Relaxed point defects in BeGeN2 (P-4m2)

Each is one defect in a periodic cell, named by the atoms that it adds and removes. Nearby atoms may have rearranged, and its site needn't be the most stable one. Unless it was free, the lattice is the bulk crystal's, which may come from another functional.

Ge in place of one Be atom (Be21Ge23N44, charge +2), loosely relaxed in r2SCAN:
88
Lattice="-8.9473 0 4.1356 0 -5.9649 -8.2711 -2.9824 -8.9473 4.1356" pbc="T T T"
Ge -1.543 -7.476 -6.137
N -1.493 -8.966 -5.068
N -4.475 -8.943 -5.082
N -4.469 -5.964 -5.085
N -1.484 -5.964 -5.073
Be -2.983 -11.872 -4.156
Be -2.992 -8.951 -4.123
Be -5.964 -8.95 -4.135
Be -5.905 -5.964 -4.114
Be -2.989 -5.965 -4.119
N -5.958 -13.424 -3.185
N -5.966 -10.439 -3.19
N -2.986 -10.439 -3.185
N -5.967 -7.451 -3.182
N -2.982 -7.456 -3.19
N -5.965 -4.478 -3.185
N -2.98 -4.47 -3.192
N -2.981 -13.359 -3.127
N -8.947 -7.514 -3.126
Ge -7.459 -13.421 -2.068
Ge -7.455 -10.448 -2.073
Ge -4.478 -10.429 -2.071
Ge -4.46 -7.454 -2.064
Ge -1.49 -7.455 -2.07
Ge -4.459 -4.47 -2.066
Ge -1.487 -4.484 -2.075
Ge -4.525 -13.401 -2.005
Ge -7.401 -7.477 -2.005
Ge -7.399 -4.451 -2.007
N -10.442 -11.936 -0.958
N -7.461 -11.935 -0.954
N -4.474 -5.96 -0.95
N -1.487 -5.964 -0.951
N -4.466 -2.98 -0.951
N -1.484 -2.979 -0.956
N -4.477 -11.912 -0.934
N -7.459 -8.968 -0.938
N -4.477 -8.945 -0.95
N -7.462 -5.962 -0.941
Be -8.946 -11.928 -0.002
Be -5.984 -11.929 -0.001
Be -8.948 -8.958 0.013
Be -5.965 -8.956 -0.004
Be -2.982 -8.944 -0.022
Be -8.946 -5.966 0.016
Be -5.958 -5.954 0
Be -2.979 -5.947 -0.02
Be -8.946 -2.987 -0.004
Be -5.943 -2.98 -0.003
Be -2.981 -2.983 -0.004
N -8.953 -10.446 0.948
N -5.984 -10.439 0.936
N -2.983 -10.43 0.935
N -8.95 -7.459 0.944
N -5.982 -7.455 0.929
N -2.983 -7.457 0.929
N -8.944 -4.47 0.944
N -5.96 -4.469 0.945
N -2.979 -4.468 0.944
N -5.945 -1.487 0.932
N -2.975 -1.484 0.952
Ge -4.493 -10.493 2.003
Ge -4.492 -7.399 1.999
Ge -7.438 -1.545 2.002
Ge -10.44 -10.427 2.065
Ge -7.469 -10.441 2.067
Ge -7.466 -7.456 2.064
Ge -7.452 -4.483 2.06
Ge -4.47 -4.458 2.061
Ge -1.491 -4.471 2.059
Ge -4.474 -1.491 2.073
N -4.534 -8.945 3.121
N -10.435 -11.911 3.201
N -10.438 -8.944 3.185
N -7.456 -8.947 3.18
N -7.447 -5.966 3.181
N -4.468 -5.965 3.177
N -7.458 -2.979 3.18
Be -8.944 -8.946 4.116
Be -6.021 -8.947 4.149
Ge -2.983 -8.946 4.132
Be -8.936 -5.96 4.117
Be -5.965 -5.96 4.13
Be -8.946 -3.04 4.113
N -8.93 -7.457 5.061
N -8.946 -4.478 5.081
Ge -10.421 -7.402 6.131
N -10.379 -8.946 7.256

Be in place of one Ge atom (Be23Ge21N44, charge -2), loosely relaxed in r2SCAN:
88
Lattice="-8.9473 0 4.1356 0 -5.9649 -8.2711 -2.9824 -8.9473 4.1356" pbc="T T T"
Ge -1.482 -7.443 -6.205
N -4.472 -8.946 -5.085
N -1.492 -8.946 -5.091
N -4.475 -5.961 -5.086
N -1.493 -5.959 -5.088
Be -2.951 -11.983 -4.09
Be -2.977 -8.956 -4.128
Be -5.97 -8.935 -4.127
Be -2.978 -5.953 -4.141
Be -5.992 -5.91 -4.093
N -5.945 -13.421 -3.184
N -2.902 -13.42 -3.156
N -5.965 -10.436 -3.188
N -2.977 -10.436 -3.188
N -8.943 -7.457 -3.189
N -5.971 -7.456 -3.188
N -2.983 -7.456 -3.19
N -6.043 -4.472 -3.158
N -3.002 -4.473 -3.183
Ge -7.434 -13.415 -2.066
Ge -4.382 -13.421 -2.099
Ge -7.455 -10.423 -2.061
Ge -4.463 -10.447 -2.07
Ge -4.482 -7.447 -2.072
Be -7.455 -4.473 -2.07
Ge -4.563 -4.475 -2.101
Ge -1.511 -4.478 -2.078
Ge -7.457 -7.364 -2.04
N -10.437 -11.928 -0.961
N -7.455 -11.924 -0.952
N -4.475 -11.934 -0.952
N -7.456 -8.928 -0.957
N -4.473 -8.947 -0.955
N -4.472 -5.961 -0.952
N -1.492 -5.973 -0.953
N -7.457 -5.884 -0.983
N -4.471 -2.988 -0.953
N -1.493 -2.984 -0.951
Be -6.017 -5.933 -0.051
Be -11.898 -14.858 0.044
Be -8.972 -11.981 0.042
Be -5.959 -11.94 -0.007
Be -8.944 -8.951 0.001
Be -2.975 -8.953 -0.01
Be -5.971 -8.941 -0.009
Be -2.993 -5.964 -0.013
Be -8.898 -5.935 -0.048
Be -8.897 -3.012 -0.049
Be -6.016 -3.012 -0.05
Be -2.994 -2.985 -0.012
N -8.95 -10.435 0.946
N -5.964 -10.437 0.946
N -2.98 -10.44 0.944
N -8.946 -7.455 0.944
N -5.965 -7.455 0.944
N -2.979 -7.456 0.945
N -2.983 -4.472 0.948
N -5.965 -1.494 0.944
N -2.982 -1.492 0.948
N -8.956 -4.473 0.959
N -5.965 -4.473 0.958
Ge -10.435 -10.528 2.093
Ge -7.464 -10.449 2.064
Ge -4.469 -10.437 2.063
Ge -10.436 -7.476 2.061
Ge -7.456 -7.457 2.057
Ge -4.474 -7.453 2.064
Ge -7.461 -4.474 2.06
Ge -4.477 -4.477 2.069
Ge -7.455 -1.488 2.062
Ge -4.477 -1.486 2.067
N -10.438 -12.008 3.153
N -10.436 -8.965 3.178
N -7.452 -8.948 3.182
N -4.47 -8.945 3.183
N -7.455 -5.967 3.185
N -4.47 -5.967 3.187
N -7.456 -2.981 3.183
Be -8.95 -8.953 4.128
Be -5.957 -8.94 4.137
Be -8.947 -5.967 4.133
Be -5.957 -5.972 4.141
Be -8.944 -2.97 4.141
N -8.938 -7.456 5.083
N -8.946 -4.471 5.081
Ge -10.432 -7.455 6.205
Ge -10.438 -4.476 6.204
N -10.437 -8.948 7.31
